Relaxed structures: Fm-3m KH(110) on Pmc21 AlGaN2(100) [wurtzite (11-20)]

4 cells of KH(110) on 3 of AlGaN2(100), with [001] along [010]; the film is strained by −3.4% and −4.0% in the plane and +2.4% along its normal. The learned potential PET-MAD placed the film on the substrate, for up to three pairs of terminations. DFT then relaxed up to 6 Å on each side of the interface, with the rest of the substrate held and the rest of the film rigid, and the same atoms of each slab alone.

The interface (36 Al, 36 Ga, 40 H, 40 K and 72 N atoms), relaxed in r2SCAN+rVV10:
224
Lattice="0 5.4351 0 -15.2632 0 0 0 0 50.4" pbc="T T F"
N -14.648 0.947 6.731
N -9.56 0.947 6.731
N -4.472 0.947 6.731
N -12.105 4.485 6.731
N -7.017 4.485 6.731
N -1.93 4.485 6.731
Ga -12.839 0.736 6.911
Ga -7.752 0.736 6.911
Ga -2.664 0.736 6.911
Ga -10.296 4.695 6.911
Ga -5.208 4.695 6.911
Ga -0.12 4.695 6.911
Al -15.259 1.836 8.239
Al -10.171 1.836 8.239
Al -5.084 1.836 8.239
Al -12.718 3.597 8.238
Al -7.631 3.597 8.238
Al -2.543 3.597 8.238
N -12.06 1.845 8.264
N -6.972 1.845 8.264
N -1.884 1.845 8.264
N -14.607 3.588 8.265
N -9.519 3.588 8.265
N -4.431 3.588 8.265
N -14.685 0.953 9.841
N -9.597 0.953 9.841
N -4.509 0.953 9.841
N -12.142 4.481 9.84
N -7.054 4.481 9.84
N -1.966 4.481 9.84
Ga -12.723 0.906 9.864
Ga -7.635 0.906 9.864
Ga -2.547 0.906 9.864
Ga -10.18 4.528 9.865
Ga -5.092 4.528 9.865
Ga -0.004 4.528 9.865
N -12.069 1.85 11.414
Al -10.177 1.818 11.415
N -6.981 1.85 11.414
Al -5.09 1.818 11.415
N -1.894 1.85 11.414
Al -0.002 1.818 11.415
N -14.614 3.585 11.414
Al -12.722 3.617 11.415
N -9.526 3.585 11.414
Al -7.634 3.617 11.415
N -4.438 3.585 11.414
Al -2.546 3.617 11.415
N -14.683 0.944 12.983
Ga -12.722 0.915 12.983
N -9.595 0.944 12.983
Ga -7.634 0.915 12.983
N -4.507 0.944 12.983
Ga -2.546 0.915 12.983
N -12.139 4.491 12.983
Ga -10.178 4.52 12.983
N -7.051 4.491 12.983
Ga -5.09 4.52 12.983
N -1.963 4.491 12.983
Ga -0.002 4.52 12.983
Al -10.176 1.816 14.554
Al -5.088 1.816 14.554
Al 0 1.816 14.554
N -12.064 1.854 14.554
N -6.976 1.854 14.554
N -1.889 1.854 14.554
N -14.608 3.581 14.554
Al -12.72 3.619 14.554
N -9.52 3.581 14.554
Al -7.632 3.619 14.554
N -4.433 3.581 14.554
Al -2.544 3.619 14.554
N -14.683 0.944 16.125
Ga -12.722 0.915 16.125
N -9.595 0.944 16.125
Ga -7.634 0.915 16.125
N -4.507 0.944 16.125
Ga -2.546 0.915 16.125
N -12.139 4.491 16.125
Ga -10.178 4.52 16.125
N -7.051 4.491 16.125
Ga -5.09 4.52 16.125
N -1.963 4.491 16.125
Ga -0.002 4.52 16.125
Al -10.176 1.816 17.695
Al -5.088 1.816 17.695
Al 0 1.816 17.695
N -12.064 1.854 17.695
N -6.976 1.854 17.695
N -1.889 1.854 17.695
N -14.608 3.581 17.695
Al -12.72 3.619 17.695
N -9.52 3.581 17.695
Al -7.632 3.619 17.695
N -4.433 3.581 17.695
Al -2.544 3.619 17.695
N -4.492 0.929 19.242
N -12.123 4.506 19.242
N -14.681 0.944 19.272
Ga -12.725 0.92 19.266
N -9.595 0.949 19.266
Ga -7.638 0.914 19.265
Ga -2.531 0.908 19.266
Ga -10.163 4.527 19.265
N -7.049 4.492 19.272
Ga -5.093 4.516 19.266
N -1.963 4.486 19.266
Ga -0.006 4.521 19.265
N -12.08 1.848 20.849
Al -10.179 1.831 20.835
N -6.974 1.839 20.831
Al -5.085 1.813 20.77
N -1.888 1.837 20.835
N -14.606 3.598 20.831
Al -12.717 3.623 20.77
N -9.52 3.599 20.835
N -4.448 3.588 20.849
Al -2.548 3.605 20.835
Al -15.258 1.824 20.851
Al -7.627 3.612 20.852
Ga -7.657 0.894 22.428
N -4.481 0.949 22.366
Ga -2.505 0.892 22.439
N -14.684 0.956 22.449
N -9.603 0.974 22.407
N -12.113 4.488 22.366
Ga -10.137 4.544 22.438
N -7.053 4.48 22.449
N -1.971 4.463 22.407
Ga -0.025 4.543 22.427
Ga -12.728 0.872 22.45
Ga -5.096 4.564 22.451
Al -5.251 2.104 23.558
Al -12.883 3.332 23.558
N -6.962 1.839 23.928
Al -10.196 1.974 23.913
Al -2.565 3.463 23.914
N -14.594 3.598 23.928
N -12.044 1.821 24.021
N -1.907 1.762 24.01
Al -0.079 1.904 23.986
Al -7.711 3.533 23.986
N -4.413 3.615 24.022
N -9.539 3.675 24.009
H -9.723 1.345 25.362
H -2.09 4.091 25.362
K -3.672 0.367 25.627
H -14.865 1.531 25.568
H -7.234 3.907 25.568
K -11.306 5.071 25.626
K -7.581 0.707 26.152
K -15.21 4.731 26.152
K -13.037 2.261 27.228
K -5.407 3.172 27.22
K -1.774 2.52 27.415
K -9.408 2.918 27.415
H -5.435 0.417 27.631
H -13.065 5.016 27.634
H -9.504 0.09 27.811
H -1.869 5.348 27.811
H -15.05 2.608 29.313
H -7.419 2.828 29.311
H -11.286 2.644 29.468
H -3.654 2.794 29.466
K -7.445 0.106 29.561
K -3.683 0.072 29.614
K -15.077 5.33 29.563
K -11.314 5.365 29.616
H -13.192 0.002 31.53
H -9.377 0.002 31.53
H -5.561 0.002 31.53
H -1.745 0.002 31.53
K -13.192 2.719 31.53
K -9.377 2.719 31.53
K -5.561 2.719 31.53
K -1.745 2.719 31.53
K -15.1 0.002 33.566
K -11.284 0.002 33.566
K -7.469 0.002 33.566
K -3.653 0.002 33.566
H -15.1 2.719 33.566
H -11.284 2.719 33.566
H -7.469 2.719 33.566
H -3.653 2.719 33.566
H -13.192 0.002 35.602
H -9.377 0.002 35.602
H -5.561 0.002 35.602
H -1.745 0.002 35.602
K -13.192 2.719 35.602
K -9.377 2.719 35.602
K -5.561 2.719 35.602
K -1.745 2.719 35.602
K -15.1 0.002 37.638
K -11.284 0.002 37.638
K -7.469 0.002 37.638
K -3.653 0.002 37.638
H -15.1 2.719 37.638
H -11.284 2.719 37.638
H -7.469 2.719 37.638
H -3.653 2.719 37.638
H -13.194 0.002 39.63
H -9.378 0.002 39.63
H -5.562 0.002 39.63
H -1.746 0.002 39.63
K -13.206 2.718 39.677
K -9.39 2.718 39.677
K -5.574 2.718 39.677
K -1.759 2.718 39.677
K -15.089 0.008 41.69
K -11.273 0.008 41.69
K -7.457 0.008 41.69
K -3.642 0.008 41.69
H -15.11 2.72 41.771
H -11.294 2.72 41.771
H -7.478 2.72 41.771
H -3.662 2.72 41.771
H -13.187 0.001 43.581
H -9.371 0.001 43.581
H -5.555 0.001 43.581
H -1.739 0.001 43.581
K -13.193 2.719 43.716
K -9.377 2.719 43.716
K -5.561 2.719 43.716
K -1.745 2.719 43.716

The strained slab of Fm-3m KH(110) alone (40 H and 40 K atoms), relaxed in r2SCAN+rVV10:
80
Lattice="0 5.4351 0 -15.2632 0 0 0 0 32" pbc="T T F"
K -15.117 0.01 6.911
K -7.481 0.01 6.916
K -11.295 5.426 6.91
K -3.666 5.428 6.915
H -15.115 2.728 6.97
H -11.296 2.709 6.972
H -7.482 2.728 6.976
H -3.665 2.71 6.975
H -13.206 0.002 8.831
H -9.391 0.003 8.836
H -5.573 0.001 8.836
H -1.757 0.003 8.836
K -13.206 2.719 8.88
K -9.391 2.722 8.887
K -5.572 2.719 8.886
K -1.756 2.721 8.886
K -15.11 0.001 10.91
K -11.3 0.007 10.906
K -7.479 0.003 10.909
K -3.665 0.004 10.907
H -15.11 2.719 10.928
H -11.298 2.724 10.927
H -7.479 2.72 10.928
H -3.664 2.722 10.928
H -13.202 0.005 12.929
H -9.387 0.005 12.929
H -5.571 0.005 12.929
H -1.755 0.005 12.929
K -13.202 2.723 12.929
K -9.387 2.723 12.929
K -5.571 2.723 12.929
K -1.755 2.723 12.929
K -15.11 0.005 14.964
K -11.294 0.005 14.964
K -7.479 0.005 14.964
K -3.663 0.005 14.964
H -15.11 2.723 14.964
H -11.294 2.723 14.964
H -7.479 2.723 14.964
H -3.663 2.723 14.964
H -13.202 0.005 17
H -9.387 0.005 17
H -5.571 0.005 17
H -1.755 0.005 17
K -13.202 2.723 17
K -9.387 2.723 17
K -5.571 2.723 17
K -1.755 2.723 17
K -15.11 0.005 19.036
K -11.294 0.005 19.036
K -7.479 0.005 19.036
K -3.663 0.005 19.036
H -15.11 2.723 19.036
H -11.294 2.723 19.036
H -7.479 2.723 19.036
H -3.663 2.723 19.036
H -13.204 0.005 21.028
H -9.388 0.005 21.028
H -5.572 0.005 21.028
H -1.756 0.005 21.028
K -13.216 2.722 21.075
K -9.4 2.722 21.075
K -5.585 2.722 21.075
K -1.769 2.722 21.075
K -15.099 0.011 23.089
K -11.283 0.011 23.089
K -7.468 0.011 23.089
K -3.652 0.011 23.089
H -15.12 2.724 23.169
H -11.304 2.724 23.169
H -7.488 2.724 23.169
H -3.672 2.724 23.169
H -13.197 0.004 24.98
H -9.381 0.004 24.98
H -5.565 0.004 24.98
H -1.749 0.004 24.98
K -13.203 2.722 25.115
K -9.387 2.722 25.115
K -5.571 2.722 25.115
K -1.755 2.722 25.115

The interface (36 Al, 36 Ga, 40 H, 40 K and 72 N atoms), relaxed in r2SCAN+rVV10:
224
Lattice="0 5.4351 0 -15.2632 0 0 0 0 50.4" pbc="T T F"
N -12.029 1.844 6.707
N -6.941 1.844 6.707
N -1.853 1.844 6.707
N -14.574 3.591 6.708
N -9.486 3.591 6.708
N -4.398 3.591 6.708
Al -10.269 1.993 6.919
Al -5.181 1.993 6.919
Al -0.094 1.993 6.919
Al -12.814 3.441 6.922
Al -7.726 3.441 6.922
Al -2.639 3.441 6.922
Ga -12.71 0.9 8.224
Ga -7.622 0.9 8.224
Ga -2.534 0.9 8.224
Ga -15.253 4.534 8.225
Ga -10.166 4.534 8.225
Ga -5.078 4.534 8.225
N -14.666 0.937 8.275
N -9.578 0.937 8.275
N -4.49 0.937 8.275
N -12.123 4.497 8.277
N -7.035 4.497 8.277
N -1.947 4.497 8.277
N -12.069 1.841 9.841
N -6.981 1.841 9.841
N -1.893 1.841 9.841
N -14.613 3.593 9.841
N -9.526 3.593 9.841
N -4.438 3.593 9.841
Al -15.261 1.819 9.866
Al -10.173 1.819 9.866
Al -5.085 1.819 9.866
Al -12.718 3.615 9.867
Al -7.63 3.615 9.867
Al -2.542 3.615 9.867
N -14.675 0.94 11.419
Ga -12.716 0.913 11.415
N -9.587 0.94 11.419
Ga -7.629 0.913 11.415
N -4.5 0.94 11.419
Ga -2.541 0.913 11.415
Ga -15.26 4.521 11.415
N -12.131 4.494 11.419
Ga -10.172 4.521 11.415
N -7.043 4.494 11.419
Ga -5.084 4.521 11.415
N -1.956 4.494 11.419
Al -10.176 1.816 12.984
Al -5.088 1.816 12.984
Al 0 1.816 12.984
N -12.064 1.854 12.984
N -6.976 1.854 12.984
N -1.889 1.854 12.984
N -14.608 3.581 12.984
Al -12.72 3.619 12.984
N -9.52 3.581 12.984
Al -7.632 3.619 12.984
N -4.433 3.581 12.984
Al -2.544 3.619 12.984
N -14.683 0.944 14.555
Ga -12.722 0.915 14.555
N -9.595 0.944 14.555
Ga -7.634 0.915 14.555
N -4.507 0.944 14.555
Ga -2.546 0.915 14.555
N -12.139 4.491 14.555
Ga -10.178 4.52 14.555
N -7.051 4.491 14.555
Ga -5.09 4.52 14.555
N -1.963 4.491 14.555
Ga -0.002 4.52 14.555
Al -10.176 1.816 16.126
Al -5.088 1.816 16.126
Al 0 1.816 16.126
N -12.064 1.854 16.126
N -6.976 1.854 16.126
N -1.889 1.854 16.126
N -14.608 3.581 16.126
Al -12.72 3.619 16.126
N -9.52 3.581 16.126
Al -7.632 3.619 16.126
N -4.433 3.581 16.126
Al -2.544 3.619 16.126
N -14.683 0.944 17.696
Ga -12.722 0.915 17.696
N -9.595 0.944 17.696
Ga -7.634 0.915 17.696
N -4.507 0.944 17.696
Ga -2.546 0.915 17.696
N -12.139 4.491 17.696
Ga -10.178 4.52 17.696
N -7.051 4.491 17.696
Ga -5.09 4.52 17.696
N -1.963 4.491 17.696
Ga -0.002 4.52 17.696
N -12.072 1.842 19.269
Al -10.183 1.821 19.262
Al -5.077 1.823 19.267
N -1.895 1.846 19.278
Al -0.005 1.813 19.27
N -6.97 1.858 19.254
N -14.602 3.577 19.254
Al -12.709 3.613 19.267
N -9.527 3.59 19.278
Al -7.637 3.622 19.27
N -4.441 3.593 19.269
Al -2.552 3.615 19.262
N -14.693 0.949 20.849
Ga -12.727 0.899 20.843
Ga -7.638 0.912 20.781
N -9.59 0.956 20.819
N -4.5 0.955 20.832
N -12.132 4.481 20.833
N -7.061 4.487 20.849
Ga -5.095 4.537 20.843
N -1.959 4.48 20.819
Ga -0.007 4.524 20.781
Ga -2.542 0.906 20.863
Ga -10.174 4.53 20.863
N -12.074 1.823 22.413
Al -10.194 1.837 22.403
N -6.954 1.845 22.392
Al -5.052 1.837 22.425
Al -0.003 1.85 22.446
N -14.586 3.591 22.392
Al -12.684 3.599 22.426
Al -7.634 3.586 22.446
N -4.442 3.614 22.414
Al -2.563 3.6 22.404
N -1.892 1.843 22.46
N -9.524 3.593 22.46
Ga -7.791 0.645 23.589
Ga -0.159 4.792 23.588
Ga -12.723 0.775 23.942
N -9.565 0.931 23.877
N -1.933 4.506 23.877
Ga -5.092 4.662 23.942
Ga -2.627 0.855 24.014
N -14.643 0.974 24
N -4.509 1.021 23.979
N -12.141 4.416 23.98
N -7.011 4.463 23.999
Ga -10.258 4.581 24.014
H -12.272 1.363 25.386
H -4.642 4.077 25.389
H -2.156 1.153 25.593
K -6.249 2.36 25.613
K -13.883 3.076 25.612
H -9.787 4.283 25.593
K -10.099 2.009 26.13
K -2.471 3.428 26.128
K -0.288 0.455 27.253
K -7.924 4.981 27.262
K -4.297 0.224 27.413
K -11.925 5.204 27.398
H -7.976 2.298 27.66
H -0.345 3.136 27.656
H -12.025 2.6 27.809
H -4.394 2.831 27.813
H -2.311 0.121 29.331
H -9.943 5.31 29.329
H -13.802 0.067 29.484
H -6.172 5.366 29.489
K -9.976 2.598 29.567
K -6.202 2.651 29.623
K -13.833 2.781 29.62
K -2.341 2.833 29.566
H -11.897 2.716 31.544
H -8.081 2.716 31.544
H -4.265 2.716 31.544
H -0.45 2.716 31.544
K -11.897 5.434 31.544
K -8.081 5.434 31.544
K -4.265 5.434 31.544
K -0.45 5.434 31.544
K -13.805 2.716 33.58
K -9.989 2.716 33.58
K -6.173 2.716 33.58
K -2.357 2.716 33.58
H -13.805 5.434 33.58
H -9.989 5.434 33.58
H -6.173 5.434 33.58
H -2.357 5.434 33.58
H -11.897 2.716 35.616
H -8.081 2.716 35.616
H -4.265 2.716 35.616
H -0.45 2.716 35.616
K -11.897 5.434 35.616
K -8.081 5.434 35.616
K -4.265 5.434 35.616
K -0.45 5.434 35.616
K -13.805 2.716 37.652
K -9.989 2.716 37.652
K -6.173 2.716 37.652
K -2.357 2.716 37.652
H -13.805 5.434 37.652
H -9.989 5.434 37.652
H -6.173 5.434 37.652
H -2.357 5.434 37.652
H -11.898 2.716 39.643
H -8.082 2.716 39.643
H -4.267 2.716 39.643
H -0.451 2.716 39.643
K -11.911 5.433 39.691
K -8.095 5.433 39.691
K -4.279 5.433 39.691
K -0.463 5.433 39.691
K -13.794 2.722 41.704
K -9.978 2.722 41.704
K -6.162 2.722 41.704
K -2.346 2.722 41.704
H -13.815 5.434 41.784
H -9.999 5.434 41.784
H -6.183 5.434 41.784
H -2.367 5.434 41.784
H -11.891 2.715 43.595
H -8.075 2.715 43.595
H -4.26 2.715 43.595
H -0.444 2.715 43.595
K -11.897 5.433 43.73
K -8.081 5.433 43.73
K -4.266 5.433 43.73
K -0.45 5.433 43.73
